Relaxed structures: Fm-3m Rh(100) on P42/n Zr3Ge(110)

12 cells of Rh(100) on 1 of Zr3Ge(110), with [011] along [001]; the film is strained by +1.8% and −2.7% in the plane and +0.4% along its normal. The learned potential PET-MAD placed the film on the substrate, for up to three pairs of terminations. DFT then relaxed up to 6 Å on each side of the interface, with the rest of the substrate held and the rest of the film rigid, and the same atoms of each slab alone.

The interface (Ge16Rh84Zr48), relaxed in r2SCAN+rVV10:
148
Lattice="5.4603 0 0 0 15.6675 0 0 0 40.32" pbc="T T F"
Zr 5.369 3.67 6.578
Zr 2.815 11.502 6.578
Ge 4.033 1.313 6.843
Ge 4.154 9.147 6.843
Zr 1.338 0.898 7.422
Ge 1.278 5.941 7.418
Zr 1.389 8.734 7.421
Ge 1.444 13.775 7.416
Zr 4.053 6.568 7.835
Zr 4.131 14.402 7.832
Zr 2.726 3.659 8.007
Zr 0.005 11.492 8.011
Zr 0.051 4.201 9.568
Zr 2.679 12.034 9.565
Zr 4.283 1.319 9.657
Zr 3.916 9.15 9.656
Ge 1.595 1.923 10.031
Zr 1.519 6.976 10.042
Ge 1.142 9.756 10.033
Zr 1.213 14.808 10.042
Ge 4.293 6.563 10.665
Ge 3.9 14.396 10.664
Zr 2.917 4.106 11.224
Zr 5.278 11.938 11.221
Zr 2.769 0.813 12.395
Zr 5.421 8.647 12.395
Zr 0.182 2.442 12.483
Zr 2.548 10.276 12.483
Zr 0.182 5.392 12.865
Zr 2.548 13.226 12.865
Zr 2.769 7.02 12.953
Zr 5.421 14.854 12.953
Zr 2.912 3.726 14.149
Zr 5.278 11.559 14.149
Ge 4.296 1.278 14.663
Ge 3.894 9.112 14.663
Zr 1.521 0.885 15.288
Ge 1.566 5.906 15.313
Zr 1.209 8.719 15.288
Ge 1.164 13.74 15.313
Zr 4.251 6.531 15.706
Zr 3.939 14.364 15.706
Zr 0.039 3.638 15.778
Zr 2.691 11.472 15.778
Zr 2.726 4.154 17.398
Zr 0.003 11.988 17.398
Zr 3.957 1.283 17.501
Zr 4.232 9.117 17.5
Ge 1.159 1.932 17.903
Zr 1.26 6.911 17.898
Ge 1.57 9.766 17.903
Zr 1.469 14.745 17.898
Ge 3.968 6.484 18.444
Ge 4.221 14.317 18.444
Zr 5.321 4.003 19.378
Zr 2.868 11.836 19.381
Zr 5.458 0.774 20.32
Zr 2.689 2.377 20.307
Zr 2.731 8.606 20.32
Zr 0.04 10.211 20.307
Zr 2.571 5.374 20.523
Zr 0.158 13.208 20.523
Zr 5.416 7.093 20.729
Zr 2.773 14.928 20.729
Rh 1.044 3.726 21.909
Rh 1.688 11.56 21.908
Rh 3.984 3.748 22.172
Rh 4.209 11.581 22.176
Rh 1.402 1.138 22.477
Rh 4.079 1.143 22.475
Rh 1.328 8.972 22.477
Rh 4.111 8.977 22.474
Rh 1.398 6.344 22.637
Rh 4.013 6.362 22.621
Rh 1.332 14.178 22.637
Rh 4.177 14.195 22.62
Rh 2.713 2.486 24.345
Rh 0.018 10.319 24.346
Rh 5.449 2.487 24.359
Rh 2.724 4.996 24.413
Rh 5.451 5.019 24.382
Rh 2.716 7.693 24.439
Rh 5.439 7.707 24.427
Rh 2.742 10.32 24.358
Rh 0.006 12.83 24.413
Rh 2.74 12.853 24.382
Rh 0.015 15.526 24.439
Rh 2.753 15.541 24.427
Rh 1.363 1.163 26.276
Rh 4.086 1.163 26.283
Rh 1.361 3.748 26.276
Rh 4.1 3.75 26.287
Rh 1.355 6.362 26.274
Rh 4.084 6.36 26.277
Rh 1.368 8.996 26.276
Rh 4.105 8.996 26.283
Rh 1.369 11.582 26.276
Rh 4.09 11.584 26.287
Rh 1.376 14.195 26.274
Rh 4.107 14.194 26.277
Rh 0 2.451 28.179
Rh 2.73 2.451 28.179
Rh 0 5.063 28.179
Rh 2.73 5.063 28.179
Rh 0 7.674 28.179
Rh 2.73 7.674 28.179
Rh 0 10.285 28.179
Rh 2.73 10.285 28.179
Rh 0 12.896 28.179
Rh 2.73 12.896 28.179
Rh 0 15.508 28.179
Rh 2.73 15.508 28.179
Rh 1.366 1.145 30.08
Rh 4.096 1.145 30.08
Rh 1.366 3.757 30.08
Rh 4.096 3.757 30.08
Rh 1.366 6.368 30.08
Rh 4.096 6.368 30.08
Rh 1.366 8.979 30.08
Rh 4.096 8.979 30.08
Rh 1.366 11.59 30.08
Rh 4.096 11.59 30.08
Rh 1.366 14.202 30.08
Rh 4.096 14.202 30.08
Rh 0.002 2.449 31.977
Rh 2.733 2.449 31.977
Rh 0.002 5.061 31.977
Rh 2.733 5.061 31.977
Rh 0.002 7.672 31.977
Rh 2.733 7.672 31.977
Rh 0.002 10.283 31.977
Rh 2.733 10.283 31.977
Rh 0.002 12.894 31.977
Rh 2.733 12.894 31.977
Rh 0.002 15.506 31.977
Rh 2.733 15.506 31.977
Rh 1.371 1.143 33.799
Rh 4.101 1.143 33.799
Rh 1.371 3.755 33.799
Rh 4.101 3.755 33.799
Rh 1.371 6.366 33.799
Rh 4.101 6.366 33.799
Rh 1.371 8.977 33.799
Rh 4.101 8.977 33.799
Rh 1.371 11.588 33.799
Rh 4.101 11.588 33.799
Rh 1.371 14.2 33.799
Rh 4.101 14.2 33.799

The strained slab of Fm-3m Rh(100) alone (Rh84), relaxed in r2SCAN+rVV10:
84
Lattice="5.4603 0 0 0 15.6675 0 0 0 25.6" pbc="T T F"
Rh 1.37 1.138 7.181
Rh 4.1 1.137 7.181
Rh 1.369 3.748 7.181
Rh 4.1 3.748 7.18
Rh 1.37 6.359 7.18
Rh 4.1 6.36 7.18
Rh 1.372 8.971 7.18
Rh 4.1 8.971 7.18
Rh 1.369 11.582 7.18
Rh 4.101 11.582 7.181
Rh 1.371 14.194 7.181
Rh 4.101 14.194 7.18
Rh 0.001 2.443 9.003
Rh 2.732 2.443 9.003
Rh 0.002 5.055 9.002
Rh 2.733 5.055 9.002
Rh 0.002 7.666 9.002
Rh 2.732 7.665 9.003
Rh 0.002 10.276 9.003
Rh 2.733 10.278 9.002
Rh 0.003 12.888 9.003
Rh 2.733 12.889 9.002
Rh 0.003 15.499 9.003
Rh 2.733 15.5 9.002
Rh 1.366 1.139 10.9
Rh 4.096 1.138 10.9
Rh 4.096 3.75 10.899
Rh 1.366 3.75 10.9
Rh 1.365 6.362 10.9
Rh 4.095 6.362 10.901
Rh 1.365 8.973 10.9
Rh 4.095 8.973 10.9
Rh 1.366 11.584 10.9
Rh 4.095 11.584 10.9
Rh 1.366 14.196 10.9
Rh 4.096 14.195 10.9
Rh 0 2.445 12.8
Rh 2.73 2.445 12.8
Rh 0 5.057 12.8
Rh 2.73 5.057 12.8
Rh 0 7.668 12.8
Rh 2.73 7.668 12.8
Rh 0 10.279 12.8
Rh 2.73 10.279 12.8
Rh 0 12.89 12.8
Rh 2.73 12.89 12.8
Rh 0 15.502 12.8
Rh 2.73 15.502 12.8
Rh 1.366 1.139 14.701
Rh 4.096 1.139 14.701
Rh 1.366 3.751 14.701
Rh 4.096 3.751 14.701
Rh 1.366 6.362 14.701
Rh 4.096 6.362 14.701
Rh 1.366 8.973 14.701
Rh 4.096 8.973 14.701
Rh 1.366 11.584 14.701
Rh 4.096 11.584 14.701
Rh 1.366 14.195 14.701
Rh 4.096 14.195 14.701
Rh 0.002 2.443 16.598
Rh 2.732 2.443 16.598
Rh 0.002 5.054 16.598
Rh 2.732 5.054 16.598
Rh 0.002 7.666 16.598
Rh 2.732 7.666 16.598
Rh 0.002 10.277 16.598
Rh 2.732 10.277 16.598
Rh 0.002 12.888 16.598
Rh 2.732 12.888 16.598
Rh 0.002 15.499 16.598
Rh 2.732 15.499 16.598
Rh 1.37 1.137 18.42
Rh 4.101 1.137 18.42
Rh 1.37 3.748 18.42
Rh 4.101 3.748 18.42
Rh 1.37 6.36 18.42
Rh 4.101 6.36 18.42
Rh 1.37 8.971 18.42
Rh 4.101 8.971 18.42
Rh 1.37 11.582 18.42
Rh 4.101 11.582 18.42
Rh 1.37 14.193 18.42
Rh 4.101 14.193 18.42

The interface (Ge16Rh84Zr48), relaxed in r2SCAN+rVV10:
148
Lattice="5.4603 0 0 0 15.6675 0 0 0 40.32" pbc="T T F"
Zr 0.085 4.197 6.696
Zr 2.651 12.028 6.694
Zr 4.172 1.317 6.828
Zr 4.027 9.147 6.823
Ge 1.477 1.843 6.956
Ge 1.26 9.675 6.957
Zr 1.511 6.909 7.198
Zr 1.224 14.742 7.195
Ge 4.256 6.489 7.582
Ge 3.938 14.322 7.584
Zr 2.851 4.028 8.2
Zr 5.359 11.868 8.203
Zr 2.751 0.771 9.381
Zr 0.086 2.462 9.438
Zr 5.437 8.606 9.38
Zr 2.648 10.296 9.435
Zr 0.196 5.367 9.786
Zr 2.532 13.2 9.79
Zr 2.77 7.022 9.919
Zr 5.421 14.857 9.917
Zr 2.89 3.72 11.152
Zr 5.297 11.556 11.151
Ge 4.296 1.278 11.64
Ge 3.894 9.112 11.64
Zr 1.521 0.885 12.264
Ge 1.566 5.906 12.289
Zr 1.209 8.719 12.264
Ge 1.164 13.74 12.289
Zr 4.251 6.531 12.682
Zr 3.939 14.364 12.682
Zr 0.039 3.638 12.754
Zr 2.691 11.472 12.754
Zr 2.691 4.196 14.381
Zr 0.039 12.03 14.381
Zr 3.939 1.303 14.452
Zr 4.251 9.137 14.452
Ge 1.164 1.927 14.846
Ge 1.566 9.761 14.846
Zr 1.209 6.949 14.87
Zr 1.521 14.782 14.87
Ge 3.894 6.555 15.495
Ge 4.296 14.389 15.495
Zr 5.289 4.1 16.007
Zr 2.902 11.934 16.008
Zr 0.033 0.778 17.206
Zr 2.697 8.611 17.206
Zr 2.591 2.449 17.283
Zr 0.142 10.282 17.284
Zr 2.492 5.402 17.652
Zr 0.239 13.237 17.651
Zr 5.447 7.06 17.765
Zr 2.743 14.895 17.765
Zr 5.452 3.744 19.011
Zr 2.734 11.576 19.012
Ge 4.046 1.317 19.433
Ge 4.146 9.148 19.431
Zr 1.307 0.884 20.178
Ge 1.303 5.975 20.244
Zr 1.426 8.72 20.178
Ge 1.428 13.807 20.246
Zr 2.776 3.603 20.313
Zr 5.407 11.438 20.312
Zr 4.045 6.528 20.406
Zr 4.147 14.364 20.406
Rh 5.071 2.22 21.668
Rh 3.134 10.048 21.67
Rh 5.435 4.739 21.93
Rh 2.763 12.567 21.922
Rh 0.033 7.468 22.346
Rh 2.688 7.493 22.34
Rh 0.051 15.329 22.339
Rh 2.705 15.3 22.348
Rh 2.482 2.19 22.354
Rh 2.726 4.904 22.434
Rh 0.264 10.026 22.352
Rh 0.014 12.739 22.434
Rh 4.082 0.974 24.14
Rh 4.125 3.561 24.145
Rh 4.119 8.809 24.139
Rh 4.076 11.395 24.145
Rh 1.295 3.548 24.203
Rh 1.337 6.175 24.216
Rh 4.127 6.167 24.227
Rh 1.446 11.383 24.203
Rh 1.403 14.009 24.218
Rh 4.074 14 24.227
Rh 1.307 0.96 24.285
Rh 1.433 8.794 24.285
Rh 2.732 2.262 26.078
Rh 5.431 2.261 26.086
Rh 2.724 4.858 26.07
Rh 5.448 4.858 26.091
Rh 0.014 7.48 26.099
Rh 2.763 7.475 26.094
Rh 0.008 10.096 26.078
Rh 2.769 10.095 26.086
Rh 0.017 12.691 26.071
Rh 2.753 12.692 26.092
Rh 2.727 15.314 26.099
Rh 5.438 15.308 26.094
Rh 1.37 0.947 27.988
Rh 4.1 0.947 27.988
Rh 1.37 3.558 27.988
Rh 4.1 3.558 27.988
Rh 1.37 6.17 27.988
Rh 4.1 6.17 27.988
Rh 1.37 8.781 27.988
Rh 4.1 8.781 27.988
Rh 1.37 11.392 27.988
Rh 4.1 11.392 27.988
Rh 1.37 14.003 27.988
Rh 4.1 14.003 27.988
Rh 0.006 2.252 29.889
Rh 2.736 2.252 29.889
Rh 0.006 4.863 29.889
Rh 2.736 4.863 29.889
Rh 0.006 7.475 29.889
Rh 2.736 7.475 29.889
Rh 0.006 10.086 29.889
Rh 2.736 10.086 29.889
Rh 0.006 12.697 29.889
Rh 2.736 12.697 29.889
Rh 0.006 15.308 29.889
Rh 2.736 15.308 29.889
Rh 1.372 0.945 31.786
Rh 4.103 0.945 31.786
Rh 1.372 3.556 31.786
Rh 4.103 3.556 31.786
Rh 1.372 6.167 31.786
Rh 4.103 6.167 31.786
Rh 1.372 8.779 31.786
Rh 4.103 8.779 31.786
Rh 1.372 11.39 31.786
Rh 4.103 11.39 31.786
Rh 1.372 14.001 31.786
Rh 4.103 14.001 31.786
Rh 0.01 2.25 33.608
Rh 2.741 2.25 33.608
Rh 0.01 4.861 33.608
Rh 2.741 4.861 33.608
Rh 0.01 7.473 33.608
Rh 2.741 7.473 33.608
Rh 0.01 10.084 33.608
Rh 2.741 10.084 33.608
Rh 0.01 12.695 33.608
Rh 2.741 12.695 33.608
Rh 0.01 15.306 33.608
Rh 2.741 15.306 33.608

The interface (Ge16Rh84Zr48), relaxed in r2SCAN+rVV10:
148
Lattice="5.4603 0 0 0 15.6675 0 0 0 40.32" pbc="T T F"
Zr 2.821 0.603 6.737
Zr 5.354 8.438 6.733
Zr 0.449 2.366 6.995
Zr 2.269 10.187 6.994
Zr 2.666 7.13 7.228
Zr 0.069 14.964 7.227
Zr 5.426 5.409 7.372
Zr 2.752 13.25 7.367
Zr 2.867 3.726 8.356
Zr 5.321 11.561 8.357
Ge 4.323 1.289 8.962
Ge 3.863 9.123 8.962
Zr 1.565 0.881 9.584
Ge 1.556 5.9 9.606
Zr 1.162 8.71 9.583
Ge 1.171 13.735 9.606
Zr 0.038 3.64 10.039
Zr 4.208 6.554 9.978
Zr 2.686 11.471 10.034
Zr 3.978 14.39 9.98
Zr 2.691 4.196 11.702
Zr 0.039 12.03 11.702
Zr 3.939 1.303 11.774
Zr 4.251 9.137 11.774
Ge 1.164 1.927 12.167
Zr 1.209 6.949 12.192
Ge 1.566 9.761 12.167
Zr 1.521 14.782 12.192
Ge 3.894 6.555 12.816
Ge 4.296 14.389 12.816
Zr 5.278 4.108 13.331
Zr 2.912 11.942 13.331
Zr 5.421 0.813 14.527
Zr 2.769 8.647 14.527
Zr 2.548 2.442 14.614
Zr 0.182 10.276 14.614
Zr 2.548 5.392 14.997
Zr 0.182 13.226 14.997
Zr 5.421 7.02 15.085
Zr 2.769 14.854 15.085
Zr 5.325 3.733 16.242
Zr 2.86 11.564 16.248
Ge 3.944 1.231 16.86
Ge 4.25 9.066 16.857
Ge 1.178 5.942 17.439
Ge 1.554 13.78 17.436
Zr 1.242 0.914 17.544
Zr 1.491 8.745 17.543
Zr 2.704 3.629 17.642
Zr 0.035 11.462 17.645
Zr 3.956 6.495 17.854
Zr 4.238 14.326 17.856
Zr 0.128 4.082 19.449
Zr 2.57 11.919 19.457
Zr 4.158 1.28 19.844
Zr 4.031 9.101 19.837
Zr 1.45 6.833 20.116
Zr 1.295 14.656 20.118
Ge 1.426 1.684 20.286
Ge 1.305 9.53 20.288
Zr 2.928 4.082 20.353
Zr 5.197 11.912 20.369
Ge 4.192 6.536 20.588
Ge 4.022 14.388 20.586
Rh 5.381 2.776 21.996
Rh 2.856 10.596 22.007
Rh 2.701 0.162 22.202
Rh 5.45 0.188 22.22
Rh 0.141 5.316 22.152
Rh 0.071 7.997 22.198
Rh 2.787 8.014 22.22
Rh 2.65 13.144 22.154
Rh 2.746 2.701 22.366
Rh 2.752 5.418 22.411
Rh 0.049 10.538 22.369
Rh 0.041 13.258 22.401
Rh 4.08 11.869 24.149
Rh 4.087 14.537 24.148
Rh 1.339 1.437 24.16
Rh 4.123 1.458 24.205
Rh 4.169 4.034 24.15
Rh 1.361 4.062 24.169
Rh 1.369 6.686 24.199
Rh 4.164 6.705 24.151
Rh 1.451 9.269 24.163
Rh 4.125 9.293 24.202
Rh 1.426 11.898 24.169
Rh 1.418 14.52 24.202
Rh 2.766 5.366 26.04
Rh 0.021 13.2 26.039
Rh 0.016 0.144 26.062
Rh 2.75 0.15 26.069
Rh 0.028 2.757 26.067
Rh 2.754 2.762 26.054
Rh 0.021 5.369 26.053
Rh 0.039 7.983 26.068
Rh 2.773 7.979 26.062
Rh 0.033 10.596 26.054
Rh 2.76 10.592 26.066
Rh 2.767 13.203 26.053
Rh 1.394 1.452 27.959
Rh 4.124 1.452 27.959
Rh 1.394 4.064 27.959
Rh 4.124 4.064 27.959
Rh 1.394 6.675 27.959
Rh 4.124 6.675 27.959
Rh 1.394 9.286 27.959
Rh 4.124 9.286 27.959
Rh 1.394 11.898 27.959
Rh 4.124 11.898 27.959
Rh 1.394 14.509 27.959
Rh 4.124 14.509 27.959
Rh 0.03 0.146 29.86
Rh 2.76 0.146 29.86
Rh 0.03 2.758 29.86
Rh 2.76 2.758 29.86
Rh 0.03 5.369 29.86
Rh 2.76 5.369 29.86
Rh 0.03 7.98 29.86
Rh 2.76 7.98 29.86
Rh 0.03 10.591 29.86
Rh 2.76 10.591 29.86
Rh 0.03 13.203 29.86
Rh 2.76 13.203 29.86
Rh 1.396 1.45 31.757
Rh 4.126 1.45 31.757
Rh 1.396 4.062 31.757
Rh 4.126 4.062 31.757
Rh 1.396 6.673 31.757
Rh 4.126 6.673 31.757
Rh 1.396 9.284 31.757
Rh 4.126 9.284 31.757
Rh 1.396 11.895 31.757
Rh 4.126 11.895 31.757
Rh 1.396 14.507 31.757
Rh 4.126 14.507 31.757
Rh 0.034 0.144 33.579
Rh 2.764 0.144 33.579
Rh 0.034 2.756 33.579
Rh 2.764 2.756 33.579
Rh 0.034 5.367 33.579
Rh 2.764 5.367 33.579
Rh 0.034 7.978 33.579
Rh 2.764 7.978 33.579
Rh 0.034 10.589 33.579
Rh 2.764 10.589 33.579
Rh 0.034 13.201 33.579
Rh 2.764 13.201 33.579
